Relaxed structures: amorphous SiO2/HfO2 with an oxide layer of 75% Ba and 25% Sm

Each slab has the added oxide between SiO2 below and HfO2 above. Learned potentials melted, quenched and relaxed it. DFT then relaxed only its middle, for up to 12 steps.

A slab (Ba6Hf24O105Si24Sm2), relaxed in r2SCAN:
161
Lattice="10.5 0 0 0 10.5 0 0 0 30" pbc="T T F"
O 2.996 5.014 5.181
O 5.246 6.572 5.522
O 5.366 3.873 5.582
Si 4.455 5.193 5.884
O 0.257 4.085 6.146
O 7.318 8.254 6.117
Si 1.819 4.564 6.249
O 7.016 1.911 6.321
O 10.146 8.079 6.471
Si 5.887 7.631 6.607
O 3.101 0.407 6.702
Si 5.922 2.995 6.842
O 2.465 3.141 6.77
O 1.563 6.036 6.912
O 4.772 8.794 6.859
Si 8.675 8.676 6.954
O 8.685 10.321 7.003
O 2.119 8.527 7.288
Si 8.118 1.306 7.355
Si 0.922 7.451 7.351
Si 3.418 9.474 7.435
Si 3.167 1.871 7.45
O 9.255 2.443 7.466
O 4.248 5.209 7.542
O 4.739 2.2 7.598
Si 10.026 3.853 7.599
O 6.521 4.073 7.933
O 9.201 5.213 7.999
O 6.17 6.789 7.98
O 8.483 7.932 8.38
Si 5.619 5.339 8.452
O 7.323 1.287 8.769
O 0.644 3.569 8.753
O 0.328 7.123 8.845
O 2.486 1.594 8.906
Si 9.276 6.598 8.898
O 3.622 9.763 9.038
O 10.43 1.182 9.597
Si 1.154 2.228 9.602
O 5.277 5.403 10.015
Si 7.131 0.744 10.29
O 8.84 6.261 10.38
O 4.951 7.921 10.393
Si 4.433 9.44 10.383
Ba 2.269 5.383 10.537
O 5.737 10.435 10.517
O 8.444 10.338 10.697
Si 9.963 0.352 10.924
O 1.528 2.669 11.122
O 0.568 9.693 11.118
O 7.239 2.055 11.192
Si 5.181 6.539 11.278
O 3.307 9.61 11.531
Si 9.279 5.645 11.842
O 0.341 5.428 11.93
O 8.436 4.25 11.97
O 6.574 6.673 12.03
O 10.034 1.39 12.203
O 3.905 6.249 12.172
Si 1.794 9.653 12.242
Si 7.221 3.262 12.263
O 5.706 3.844 12.371
Si 1.052 2.049 12.651
O 1.844 0.647 12.912
O 8.895 6.659 13.06
O 1.567 8.502 13.265
Si 7.356 7.215 13.386
O 7.289 8.807 13.441
O 4.505 1.704 13.597
O 7.157 2.617 13.794
Si 5.416 2.955 13.787
O 1.105 3.029 13.864
Ba 4.685 9.721 13.955
Ba 8.517 0.212 14.381
Ba 1.07 6.291 14.442
O 6.812 6.458 14.684
O 4.976 3.897 14.997
Sm 4.711 6.098 15.479
O 3.497 7.942 15.504
O 6.525 0.306 15.599
Ba 3.01 2.723 16.246
O 3.92 0.319 16.25
O 2.641 5.4 16.637
O 10.311 5.524 16.723
Si 5.486 0.389 16.809
Ba 7.949 4.552 16.769
O 5.748 5.739 17.323
Sm 3.19 8.958 17.366
O 5.594 1.867 17.515
O 5.525 9.393 17.573
Hf 1.255 5.617 17.974
O 1.39 7.756 18.256
O 1.501 3.577 18.695
O 1.547 0.315 18.878
O 9.288 3.305 18.883
O 9.293 7.783 18.985
O 9.534 0.33 19.104
O 4.192 3.783 19.12
O 4.103 7.505 19.077
Hf 5.319 5.61 19.189
O 4.235 0.309 19.316
O 6.731 0.347 19.317
Hf 0.299 2.018 19.387
Hf 0.221 9.123 19.358
O 6.743 4.205 19.481
Hf 5.566 2.09 19.551
Hf 5.663 9.092 19.634
O 6.584 7.087 19.752
O 1.834 5.692 20.168
Hf 8.354 3.74 20.6
Hf 2.822 3.854 20.553
Hf 2.845 0.339 20.676
Hf 8.184 0.373 20.68
Hf 2.916 7.319 20.711
Hf 8.337 7.444 20.652
O 1.764 9 20.729
O 1.736 2.105 20.83
O 7.083 2.139 20.934
O 7.14 9.137 21.027
O 4.234 2.121 21.143
O 9.633 2.082 21.129
O 4.229 5.609 21.112
O 9.146 5.581 21.082
O 4.286 9.067 21.186
O 9.648 9.131 21.154
O 3.099 0.362 22.807
O 8.35 0.362 22.796
O 3.1 3.841 22.805
O 8.351 3.839 22.798
O 3.113 7.351 22.802
O 8.364 7.351 22.793
O 0.38 0.353 23.003
O 5.628 0.352 23.002
O 0.381 3.846 23.003
O 5.629 3.846 23.002
O 0.391 7.349 22.993
O 5.639 7.35 22.99
Hf 4.512 2.1 23.293
Hf 9.764 2.099 23.286
Hf 4.524 5.599 23.284
Hf 9.777 5.597 23.28
Hf 4.524 9.1 23.286
Hf 9.776 9.1 23.278
Hf 1.854 0.35 24.394
Hf 7.107 0.351 24.385
Hf 1.856 3.846 24.393
Hf 7.107 3.846 24.386
Hf 1.862 7.348 24.387
Hf 7.114 7.349 24.378
O 8.409 5.598 24.748
O 8.409 9.102 24.747
O 0.706 2.099 24.816
O 3.15 2.101 24.775
O 5.959 2.1 24.815
O 8.401 2.1 24.765
O 0.717 5.602 24.811
O 3.158 5.598 24.757
O 5.969 5.604 24.806
O 0.716 9.096 24.809
O 3.158 9.101 24.758
O 5.97 9.097 24.808

A slab (Ba6Hf24O105Si24Sm2), relaxed in r2SCAN:
161
Lattice="10.5 0 0 0 10.5 0 0 0 30" pbc="T T F"
O 10.183 8.895 5.347
O 0.717 1.18 5.57
O 9.416 6.224 5.618
O 10.373 3.712 5.695
O 7.665 4.291 5.967
Si 0.645 10.102 6.042
O 4.187 0.811 6.064
O 5.076 3.48 6.109
Si 9.2 7.764 6.113
O 2.51 2.918 6.246
O 7.568 8.087 6.166
O 2.205 9.547 6.197
Si 9.216 4.729 6.271
Si 0.905 2.618 6.372
O 4.89 8.663 6.52
Si 3.995 2.358 6.638
Si 6.223 4.49 6.715
O 5.842 6.102 6.677
Si 3.746 9.859 6.738
Si 6.169 7.696 6.975
O 10.27 10.38 7.375
O 9.73 7.758 7.647
O 9.373 4.705 7.902
O 0.59 2.769 7.992
O 6.368 3.982 8.243
O 4.166 2.169 8.259
Si 9.988 9.17 8.389
O 3.679 10.112 8.358
O 6.127 0.39 8.54
O 6.428 7.874 8.599
Si 10.389 3.931 8.914
Si 4.596 0.791 9.021
O 0.977 9.071 9.009
Si 6.932 9.468 9.134
O 8.571 9.499 9.066
Si 5.986 4.539 9.741
O 0.769 4.997 9.713
O 5.062 5.87 9.719
O 9.545 3.172 10.091
O 3.401 7.999 10.12
Si 1.831 8.481 10.304
O 7.386 4.657 10.549
O 4.582 0.996 10.613
O 7.262 2.013 10.716
O 5.141 3.473 10.685
O 6.581 9.576 10.688
Si 4.36 6.856 10.83
O 1.162 7.152 10.877
Si 8.251 3.328 11.074
Si 5.731 2.047 11.201
Si 0.546 5.709 11.168
O 1.612 9.582 11.504
O 5.55 7.49 11.728
O 3.548 5.893 11.817
O 9.604 6.076 11.807
Si 6.564 8.706 12.048
O 1.296 4.723 12.238
O 8.049 8.173 12.351
O 8.46 3.4 12.631
Ba 2.667 1.582 12.841
O 5.579 1.819 12.786
Si 2.736 5.072 12.97
Si 9.206 7.194 12.978
Si 1.409 9.018 13.083
O 0.052 8.119 13.231
O 6.037 9.706 13.2
O 2.856 8.293 13.282
O 3.558 3.797 13.401
Ba 6.113 4.609 13.849
Si 5.816 0.643 13.956
O 1.307 10.285 14.056
O 2.356 6.005 14.233
O 8.665 6.496 14.295
O 4.869 6.812 14.523
Si 3.348 7.303 14.534
O 4.442 0.669 14.809
O 7.046 1.051 14.886
Ba 9.525 4.115 14.925
Ba 9.503 0.277 15.856
O 2.842 8.007 15.862
Sm 2.593 10.273 16.237
O 1.207 1.622 16.259
O 7.255 4.49 16.255
O 0.928 4.436 16.504
Ba 6.478 7.213 16.565
Sm 6.013 0.769 16.984
O 0.698 9.397 17.105
Ba 1.04 6.75 17.191
O 7.62 9.626 17.217
O 4.503 9.727 17.305
O 9.285 2.824 17.467
Hf 0.916 2.938 17.648
Hf 7.746 4.028 18.126
O 5.907 2.727 18.377
O 2.855 2.858 18.528
O 9.004 5.555 18.551
O 6.042 5.365 18.747
O 3.02 5.598 18.67
O 2.53 0.24 18.78
O 9.485 0.283 18.904
O 6.053 8.156 18.901
Hf 4.371 4.135 19.091
Hf 0.73 9.611 19.063
O 6.085 0.158 19.181
O 2.258 8.231 19.301
O 9.845 8.162 19.268
Hf 4.27 9.339 19.313
Hf 7.832 9.384 19.263
O 0.68 2.583 19.824
O 7.91 2.73 20.04
Hf 2.584 1.615 20.269
Hf 9.354 6.467 20.327
Hf 9.539 1.593 20.421
Hf 6.167 1.709 20.404
Hf 2.692 6.582 20.377
Hf 6.104 6.694 20.371
O 4.377 2.714 20.576
O 7.797 7.869 20.619
O 4.347 7.824 20.665
O 4.161 0.189 20.842
O 4.347 5.306 20.849
O 0.789 5.819 20.755
O 0.827 0.228 20.869
O 7.848 0.245 20.906
O 7.727 5.381 20.928
O 2.547 1.385 22.514
O 6.046 1.382 22.515
O 9.553 1.387 22.516
O 2.545 6.634 22.513
O 6.05 6.631 22.511
O 9.557 6.636 22.514
O 2.543 4.107 22.711
O 6.046 4.104 22.707
O 9.547 4.107 22.707
O 2.548 9.357 22.714
O 6.047 9.354 22.708
O 9.549 9.357 22.713
Hf 0.796 5.224 22.997
Hf 4.294 5.219 22.993
Hf 7.795 5.219 22.995
Hf 0.798 10.472 23
Hf 4.296 10.47 22.999
Hf 7.796 10.469 23
Hf 2.543 2.634 24.1
Hf 6.043 2.633 24.099
Hf 9.546 2.636 24.1
Hf 2.547 7.883 24.099
Hf 6.047 7.88 24.097
Hf 9.55 7.885 24.102
O 0.797 1.342 24.473
O 4.295 1.337 24.473
O 7.792 1.338 24.471
O 0.793 3.784 24.526
O 4.295 3.779 24.521
O 7.795 3.78 24.522
O 0.797 6.59 24.473
O 4.298 6.585 24.466
O 7.798 6.588 24.466
O 0.799 9.033 24.53
O 4.299 9.027 24.524
O 7.795 9.029 24.525

A slab (Ba6Hf24O105Si24Sm2), relaxed in r2SCAN:
161
Lattice="10.5 0 0 0 10.5 0 0 0 30" pbc="T T F"
O 1.71 0.561 5.434
O 2.025 3.406 5.562
O 2.77 6.049 5.824
O 9.518 6.581 5.814
O 8.828 3.955 5.873
O 4.935 7.755 5.937
O 2.35 8.626 5.942
O 10.242 9.147 5.908
Si 1.447 2 6.155
O 10.325 1.927 6.278
Si 1.227 9.735 6.278
O 7.623 1.511 6.383
Si 3.375 7.465 6.393
Si 2.111 4.739 6.538
O 7.717 8.217 6.489
Si 8.882 2.516 6.65
Si 9.323 7.994 6.596
Si 9.522 5.212 6.657
Si 6.15 8.318 6.909
O 0.576 4.932 7.036
O 5.924 9.937 7.001
Si 6.875 0.625 7.549
O 2.175 1.933 7.612
O 3.033 4.495 7.833
O 1.116 10.161 7.867
O 8.635 5.38 8.024
O 3.365 7.484 8.018
O 9.944 7.774 8.102
O 8.842 2.826 8.248
O 5.944 7.46 8.289
O 8.086 10.448 8.394
O 5.98 1.523 8.541
Si 1.67 0.915 8.765
Si 8.258 4.146 9
Si 4.543 7.228 9.107
O 6.67 3.954 9.223
Si 3.387 4.384 9.386
O 2.964 0.349 9.53
Si 5.856 2.66 9.713
O 4.312 3.114 9.724
Si 10.145 7.908 9.742
O 4.22 5.75 9.771
O 0.788 1.739 9.856
Si 8.254 10.222 9.989
O 9.568 9.351 10.194
O 2.074 4.073 10.321
O 4.557 8.261 10.318
O 8.923 4.298 10.442
O 1.129 7.918 10.379
O 6.955 9.375 10.47
O 9.318 6.826 10.609
O 8.428 1.024 10.905
Si 1.457 2.715 10.981
Si 3.196 0.329 11.116
O 6.319 2.378 11.235
Si 5.54 9.195 11.206
O 4.772 0.136 11.386
Si 8.684 5.575 11.449
O 2.689 1.811 11.674
O 2.44 9.662 11.843
O 7.244 5.967 11.942
Si 1.657 8.219 11.939
Si 7.513 1.641 12.128
O 0.556 3.008 12.265
O 2.564 7.032 12.431
O 5.695 8.558 12.648
O 9.607 5.145 12.745
Ba 4.778 5.818 12.69
O 8.44 2.748 12.897
O 0.483 8.636 13.022
O 6.921 0.523 13.086
Si 9.806 3.586 13.208
Ba 8.275 8.31 13.367
Sm 2.563 2.307 14.073
Hf 5.287 10.018 14.169
O 3.628 4.192 14.333
O 1.394 0.452 14.372
Si 0.459 9.643 14.456
O 4.411 1.227 14.619
O 9.412 10.041 14.592
O 10.332 3.489 14.71
O 4.237 8.556 14.941
Ba 2.388 6.711 15.122
O 6.603 9.281 15.448
O 0.902 8.712 15.679
Ba 5.212 3.373 16.397
O 0.8 5.575 16.646
Hf 9.944 4.15 16.7
O 4.635 6.284 16.678
Hf 5.273 8.288 16.733
O 8.226 5.019 16.828
Ba 8.294 0.16 16.959
Ba 1.515 0.085 17.39
O 3.949 9.606 17.379
O 9.95 2.343 17.549
O 3.491 1.723 17.963
O 6.376 1.714 18.197
O 6.343 9.393 18.167
O 6.403 6.852 18.415
O 2.793 7.365 18.374
Hf 1.047 6.181 18.615
O 9.768 7.433 18.643
Hf 4.893 0.379 18.661
Hf 4.375 5.892 18.67
O 10.19 4.684 18.793
O 2.599 4.859 18.81
Hf 8.268 5.807 18.808
O 9.803 0.205 19.038
O 5.125 4.099 19.095
O 7.963 3.984 19.527
Hf 9.731 2.19 19.615
Sm 2.937 2.921 19.813
O 1.403 9.559 19.864
Hf 6.474 2.781 19.985
Hf 6.454 8.263 20.022
Hf 2.891 8.371 20.142
Hf 9.916 8.904 20.088
O 4.63 9.437 20.126
O 8.024 9.331 20.315
O 4.746 1.605 20.429
O 1.02 1.919 20.369
O 4.577 6.846 20.441
O 8.04 1.594 20.526
O 7.891 6.716 20.527
O 1.21 6.949 20.506
O 2.847 2.82 22.138
O 6.347 2.827 22.143
O 9.841 2.824 22.132
O 2.855 8.068 22.133
O 6.362 8.075 22.137
O 9.846 8.07 22.128
O 2.854 0.293 22.325
O 6.352 0.297 22.332
O 9.848 0.296 22.322
O 2.852 5.541 22.334
O 6.351 5.548 22.34
O 9.851 5.542 22.329
Hf 1.1 1.408 22.611
Hf 4.602 1.411 22.623
Hf 8.1 1.415 22.617
Hf 1.101 6.654 22.615
Hf 4.602 6.659 22.622
Hf 8.104 6.663 22.619
Hf 2.848 4.07 23.725
Hf 6.349 4.077 23.73
Hf 9.847 4.071 23.721
Hf 2.853 9.322 23.716
Hf 6.357 9.325 23.722
Hf 9.852 9.324 23.712
O 1.092 2.774 24.086
O 4.595 2.777 24.099
O 8.1 2.782 24.095
O 1.099 5.218 24.149
O 1.101 8.027 24.081
O 4.607 8.028 24.092
O 8.111 8.031 24.094
O 1.103 10.469 24.136
O 4.602 10.469 24.146
O 8.105 10.475 24.143
O 4.596 5.22 24.154
O 8.101 5.225 24.15

A slab (Ba6Hf24O105Si24Sm2), relaxed in r2SCAN:
161
Lattice="10.5 0 0 0 10.5 0 0 0 30" pbc="T T F"
O 8.546 9.016 5.331
O 9.991 1.163 5.528
O 8.214 6.169 5.561
O 1.482 3.083 5.956
O 9.409 3.753 5.973
Si 7.879 7.685 6.094
Si 9.007 10.452 6.082
O 6.736 4.058 6.157
O 2.165 5.665 6.24
O 6.249 7.796 6.25
O 7.59 0.715 6.299
Si 10.462 2.546 6.317
Si 8.198 4.75 6.404
O 3.49 7.952 6.543
O 4.088 3.887 6.577
Si 2.477 4.132 6.724
O 5.176 10.099 6.766
Si 4.969 8.501 6.988
Si 2.273 7.023 7.138
Si 5.566 3.624 7.205
O 0.841 7.789 7.187
Si 6.334 0.602 7.318
O 9.816 9.944 7.408
O 5.664 2.043 7.518
O 8.616 7.689 7.532
O 10.492 2.224 7.9
Si 10.016 8.405 7.908
O 8.33 4.993 8.02
O 2.137 4.033 8.309
O 5.89 4.426 8.604
O 4.992 8.235 8.576
O 6.987 0.029 8.683
O 2.608 6.528 8.663
Si 7.31 4.896 9.284
Si 0.214 1.552 9.394
Si 1.93 5.23 9.365
O 10.164 8.453 9.466
O 0.322 5.277 9.593
O 1.656 0.845 9.757
O 9.614 0.521 9.895
O 8.28 3.752 10.011
Si 4.426 8.384 10.09
Si 6.67 0.016 10.316
O 7.43 6.174 10.269
O 2.908 8.98 10.268
Si 9.782 4.299 10.412
O 0.139 2.877 10.514
O 2.769 4.975 10.73
Si 9.555 9.298 10.727
O 5.44 9.496 10.746
O 4.589 6.91 10.81
O 6.239 1.495 10.893
Si 1.95 10.176 10.944
O 7.973 9.901 11.084
O 5.187 4.119 11.236
Si 4.22 5.441 11.409
O 0.47 9.699 11.529
Si 8.375 6.487 11.631
O 9.167 7.87 11.588
O 9.454 5.208 11.723
Si 5.84 2.729 11.994
O 2.715 0.331 12.168
Ba 9.082 1.557 12.526
Ba 2.325 2.827 12.532
O 7.183 3.109 12.748
O 7.366 6.452 12.874
O 3.867 5.57 12.972
O 4.762 2.207 13.079
Ba 4.511 9.972 13.863
O 0.61 2.467 14.317
Si 6.99 7.087 14.341
O 6.591 8.632 14.323
Si 4.103 6.165 14.503
O 3.468 7.63 14.712
O 5.72 6.096 14.788
O 8.931 1.074 14.995
Ba 6.447 3.25 15.221
O 8.165 6.815 15.406
Si 9.97 2.243 15.487
O 3.373 5.144 15.504
O 9.003 3.554 15.623
Ba 8.529 9.455 16.257
Ba 2.657 2.919 16.456
Sm 1.95 6.966 16.514
O 5.182 1.651 16.684
O 0.276 1.847 16.852
Sm 8.827 5.326 16.91
O 0.439 8.519 16.885
O 0.607 5.277 16.981
O 7.192 4.164 18.289
O 4.374 6.952 18.545
O 6.843 10.26 18.545
Hf 5.423 1.426 18.622
O 4.563 3.509 18.642
O 4.296 10.207 18.579
O 9.549 10.463 18.579
O 9.692 3.543 18.681
O 9.624 6.823 18.65
O 6.905 7.011 18.666
O 1.57 10.483 18.723
O 1.751 3.415 18.771
O 1.698 6.97 18.756
Hf 0.28 1.69 18.935
Hf 0.33 8.761 18.887
Hf 5.595 5.27 19.035
Hf 0.44 5.163 19.094
Hf 5.547 8.637 19.105
Hf 8.21 3.511 20.104
Hf 8.19 10.493 20.127
O 4.09 1.607 20.231
Hf 3.114 3.401 20.236
Hf 8.28 6.958 20.213
Hf 2.918 10.41 20.196
O 6.821 1.808 20.286
Hf 3.027 6.947 20.262
O 9.318 8.718 20.342
O 9.326 1.723 20.387
O 4.155 5.223 20.485
O 9.374 5.205 20.522
O 4.141 8.651 20.545
O 1.587 8.691 20.634
O 1.587 1.691 20.663
O 1.666 5.214 20.692
O 6.811 5.192 20.657
O 6.818 8.723 20.678
O 2.726 3.457 22.316
O 7.976 3.458 22.323
O 2.728 6.956 22.314
O 7.979 6.955 22.322
O 2.727 10.453 22.314
O 7.979 10.455 22.323
O 0.198 3.46 22.511
O 5.451 3.462 22.514
O 0.201 6.959 22.513
O 5.452 6.962 22.516
O 0.199 10.46 22.514
O 5.452 10.463 22.514
Hf 1.314 1.711 22.799
Hf 6.566 1.711 22.806
Hf 1.315 5.21 22.799
Hf 6.566 5.211 22.808
Hf 1.316 8.71 22.799
Hf 6.567 8.711 22.807
Hf 3.979 3.46 23.9
Hf 9.231 3.459 23.905
Hf 3.979 6.96 23.901
Hf 9.231 6.959 23.905
Hf 3.978 10.459 23.899
Hf 9.231 10.46 23.906
O 2.684 1.708 24.27
O 5.125 1.71 24.327
O 7.935 1.711 24.279
O 10.377 1.711 24.327
O 2.686 5.211 24.271
O 5.126 5.21 24.328
O 7.936 5.212 24.281
O 10.379 5.209 24.326
O 2.685 8.708 24.272
O 5.125 8.712 24.327
O 7.937 8.707 24.28
O 10.378 8.711 24.326

A slab (Ba6Hf24O105Si24Sm2), relaxed in r2SCAN:
161
Lattice="10.5 0 0 0 10.5 0 0 0 30" pbc="T T F"
O 1.194 2.421 5.494
O 9.444 0.815 5.853
O 3.773 2.955 5.919
O 1.853 4.984 5.876
O 1.628 7.661 5.971
O 5.391 8.342 6.127
Si 2.246 3.444 6.211
O 3.962 6.274 6.197
O 7.312 9.922 6.152
O 5.031 0.62 6.268
Si 0.433 1.247 6.315
O 1.341 10.381 6.272
O 9.752 8.802 6.442
Si 2.404 6.354 6.566
O 6.418 5.698 6.698
Si 0.856 8.887 6.71
Si 5.823 9.786 6.741
Si 8.786 10.09 6.705
Si 4.861 2.137 6.826
O 6.269 3.005 6.838
Si 5.295 6.881 6.841
Si 6.443 4.4 7.691
O 0.125 1.775 7.819
O 2.088 3.343 7.81
O 2.34 6.485 8.195
O 1.108 8.76 8.307
O 8.699 10.322 8.32
O 4.353 1.982 8.377
O 5.27 7.155 8.443
O 5.719 9.681 8.37
O 5.158 4.375 8.686
O 7.704 4.504 8.722
Si 0.986 2.712 8.799
Si 1.553 7.498 9.209
Si 5.941 8.342 9.299
O 0.121 3.906 9.446
Si 4.405 3.192 9.537
O 7.51 8.216 9.468
Si 8.962 4.435 9.797
Si 8.397 9.61 9.789
O 1.834 1.986 9.98
O 0.597 6.653 10.165
O 2.734 7.817 10.24
O 8.818 5.976 10.277
O 9.723 8.736 10.256
O 3.157 10.275 10.545
O 3.753 4.325 10.608
O 4.444 2.045 10.736
O 5.202 8.559 10.72
Si 9.693 7.223 10.786
Si 2.996 1.312 10.92
Si 3.64 8.839 11.033
O 7.814 10.42 10.991
O 8.586 3.563 11.11
O 6.145 4.098 11.931
Si 4.589 4.507 12.033
Ba 1.422 5.369 12.416
O 4.442 6.1 12.368
O 9.735 7.216 12.399
O 2.579 1.394 12.461
Si 7.697 3.893 12.469
O 3.415 8.569 12.61
O 3.756 3.691 13.156
O 8.194 5.273 13.178
Si 4.053 7.275 13.449
O 7.859 2.679 13.501
Ba 7.163 9.845 13.477
Si 2.624 2.552 13.619
O 1.234 3.311 13.731
Si 9.083 6.512 13.819
O 2.843 6.646 14.334
O 5.222 7.905 14.313
O 10.405 5.934 14.567
O 8.2 7.589 14.587
O 3.024 1.833 14.972
O 5.92 1.129 15.316
Ba 3.334 9.775 15.333
Hf 7.345 2.551 15.459
O 5.847 3.837 15.731
Ba 0.338 2.611 16.166
Sm 1.517 6.23 16.164
O 1.107 0.231 16.316
Ba 5.279 6.129 16.267
O 8.457 1.123 16.466
O 8.405 3.944 16.545
Sm 4.464 2.37 16.561
O 0.468 8.157 16.606
O 2.811 4.311 16.884
O 3.202 7.559 17.069
Ba 8.441 7.754 17.338
Si 0.661 9.591 17.297
O 3.761 0.416 17.519
O 9.824 9.885 18.189
O 9.591 5.724 18.303
Hf 8.276 0.866 18.444
O 6.782 5.827 18.443
O 6.8 2.435 18.475
Hf 8.249 4.266 18.501
O 6.98 9.78 18.488
O 9.459 2.564 18.564
O 1.541 6.033 18.645
O 1.555 2.452 18.712
O 1.714 9.465 18.659
Hf 2.654 4.271 18.897
Hf 2.904 7.561 19.009
O 4.084 2.816 19.112
Hf 2.943 0.94 19.152
O 4.005 5.698 19.436
O 4.704 8.098 19.618
Hf 0.065 6.023 20.143
Hf 5.842 6.161 20.15
O 9.679 7.826 20.102
Hf 5.766 2.361 20.192
Hf 0.11 2.521 20.245
Hf 5.994 9.536 20.172
O 4.549 0.56 20.268
O 9.572 0.716 20.284
Hf 0.193 9.511 20.26
O 9.469 4.281 20.404
O 6.596 4.249 20.589
O 1.605 0.706 20.727
O 7.025 0.827 20.68
O 1.564 4.244 20.657
O 1.702 7.784 20.687
O 6.939 7.768 20.738
O 0.451 2.509 22.34
O 5.7 2.508 22.342
O 0.449 6.011 22.339
O 5.699 6.011 22.341
O 0.45 9.511 22.339
O 5.699 9.508 22.34
O 2.978 2.502 22.537
O 8.228 2.503 22.537
O 2.978 6.001 22.536
O 8.228 6.001 22.538
O 2.978 9.502 22.536
O 8.228 9.502 22.536
Hf 1.865 0.752 22.825
Hf 7.115 0.751 22.824
Hf 1.865 4.252 22.825
Hf 7.115 4.253 22.826
Hf 1.866 7.752 22.823
Hf 7.115 7.752 22.825
Hf 4.451 2.501 23.927
Hf 9.702 2.502 23.926
Hf 4.45 6.001 23.926
Hf 9.701 6.002 23.924
Hf 4.451 9.5 23.924
Hf 9.701 9.502 23.925
O 0.497 0.757 24.298
O 5.747 0.754 24.297
O 8.556 0.752 24.349
O 0.497 4.257 24.295
O 5.746 4.256 24.297
O 0.497 7.757 24.295
O 3.305 7.75 24.349
O 5.746 7.756 24.298
O 3.306 0.751 24.351
O 3.305 4.251 24.351
O 8.556 4.252 24.353
O 8.556 7.752 24.35

A slab (Ba6Hf24O105Si24Sm2), relaxed in r2SCAN:
161
Lattice="10.5 0 0 0 10.5 0 0 0 30" pbc="T T F"
O 4.05 3.231 5.458
O 6.595 4.036 5.531
O 1.349 4.02 5.711
O 7.47 6.649 5.721
O 6.12 1.372 5.868
O 3.249 5.728 5.941
O 5.039 7.69 5.876
Si 5.555 2.891 6.043
O 9.084 4.483 6.129
O 6.96 9.418 6.078
Si 2.902 4.169 6.191
Si 7.578 5.099 6.295
Si 6.583 7.89 6.357
O 8.576 0.774 6.549
Si 0.034 3.964 6.695
Si 3.808 7.034 6.705
Si 7.029 0.372 6.804
O 2.605 8.134 6.815
O 0.534 10.145 7.047
O 0.008 2.388 7.083
Si 9.966 0.881 7.359
O 5.448 2.96 7.649
Si 1.488 8.949 7.701
O 2.979 3.756 7.782
O 6.995 5.216 7.83
O 0.316 5.029 7.886
O 6.71 7.757 7.982
O 4.504 6.445 8.079
O 0.514 7.755 8.256
O 6.599 0.377 8.428
Si 6.077 6.374 8.549
Si 4.164 3.02 8.606
O 2.411 9.719 8.786
O 9.461 0.794 8.889
Si 0.559 6.25 8.897
O 3.743 1.508 9.014
Si 7.933 1.04 9.55
O 1.888 5.748 9.69
Si 3.066 0.258 9.807
O 8.483 2.613 10.049
O 0.903 3.2 10.011
O 9.872 6.531 9.965
O 3.69 3.776 10.066
O 6.41 6.073 10.079
Si 2.142 4.278 10.374
O 4.207 10.178 10.749
O 1.849 0.541 10.845
Si 9.989 2.752 10.787
O 7.449 0.36 10.907
O 5.907 8.351 11.03
O 10.375 9.047 11.246
Si 9.79 7.487 11.29
Si 6.656 6.99 11.41
O 10.149 1.333 11.574
O 8.229 7.393 11.688
Si 0.574 10.49 11.729
O 9.846 4.026 11.839
Si 4.843 9.201 11.883
O 5.795 2.171 12.037
O 1.91 4.526 12.001
Si 6.751 0.905 12.34
O 0.153 6.614 12.369
Si 0.441 5.01 12.642
O 6.041 6.163 12.615
O 3.849 8.355 12.767
O 5.689 10.228 12.851
Ba 7.371 3.953 12.976
Ba 3.585 1.623 13.199
O 1.157 10.337 13.216
O 7.82 1.231 13.462
O 0.284 4.867 14.201
Sm 4.742 6.942 14.303
Si 1.129 0.088 14.892
O 6.929 7.49 14.877
O 0.684 1.632 15.092
O 7.126 3.842 15.392
O 4.257 5.04 15.388
Ba 9.571 7.02 15.517
O 2.648 10.385 15.453
O 4.276 2.284 15.585
O 0.089 9.527 15.554
Ba 8.644 1.141 15.86
Ba 1.882 3.846 15.858
O 4.889 8.498 16.155
Hf 5.502 3.742 16.348
Si 6.415 7.93 16.338
Sm 4.591 0.345 16.742
O 7.288 9.187 16.929
O 6.323 1.872 17.208
O 0.957 6.293 17.181
O 6.504 6.546 17.221
Ba 1.58 9.13 17.789
O 3.15 0.893 18.525
O 5.684 4.136 18.473
O 0.379 0.862 18.575
O 2.967 3.949 18.626
O 0.438 3.854 18.68
O 8.224 0.628 18.812
O 8.163 4.069 18.84
Hf 1.724 5.634 18.838
O 3.027 7.205 18.754
O 8.474 7.484 18.772
Hf 6.983 2.365 19.046
Hf 7.244 9.271 18.968
O 5.594 10.441 19.04
Hf 6.941 5.875 19.083
Hf 1.604 2.277 19.19
O 5.95 7.835 19.527
O 0.199 9.184 20.103
Hf 9.705 0.533 20.24
Hf 4.323 4.018 20.211
O 0.265 5.921 20.201
Hf 4.182 0.579 20.27
Hf 9.594 4.031 20.286
Hf 4.182 7.368 20.325
O 5.468 2.288 20.351
Hf 9.615 7.563 20.398
O 5.478 5.642 20.48
O 0.293 2.276 20.709
O 3.373 9.262 20.734
O 2.967 2.272 20.776
O 8.279 2.308 20.752
O 2.965 5.626 20.781
O 8.26 5.765 20.791
O 8.225 9.302 20.786
O 4.186 0.509 22.443
O 9.435 0.51 22.437
O 4.183 4.006 22.444
O 9.433 4.007 22.439
O 4.181 7.504 22.438
O 9.431 7.505 22.432
O 1.656 0.509 22.637
O 6.903 0.505 22.634
O 1.653 4.007 22.638
O 6.902 4.004 22.637
O 1.65 7.507 22.627
O 6.901 7.506 22.626
Hf 2.77 2.258 22.928
Hf 8.019 2.256 22.921
Hf 2.767 5.758 22.922
Hf 8.017 5.756 22.916
Hf 2.767 9.256 22.919
Hf 8.017 9.255 22.914
Hf 0.18 0.505 24.024
Hf 5.431 0.503 24.028
Hf 0.178 4.006 24.027
Hf 5.431 4.005 24.029
Hf 0.178 7.506 24.019
Hf 5.43 7.504 24.022
O 4.133 2.259 24.408
O 6.576 2.253 24.448
O 9.381 2.258 24.399
O 1.323 5.759 24.445
O 4.131 5.759 24.399
O 6.575 5.757 24.443
O 9.38 5.761 24.395
O 1.325 9.253 24.444
O 4.133 9.254 24.394
O 6.576 9.252 24.444
O 9.382 9.257 24.389
O 1.324 2.257 24.451
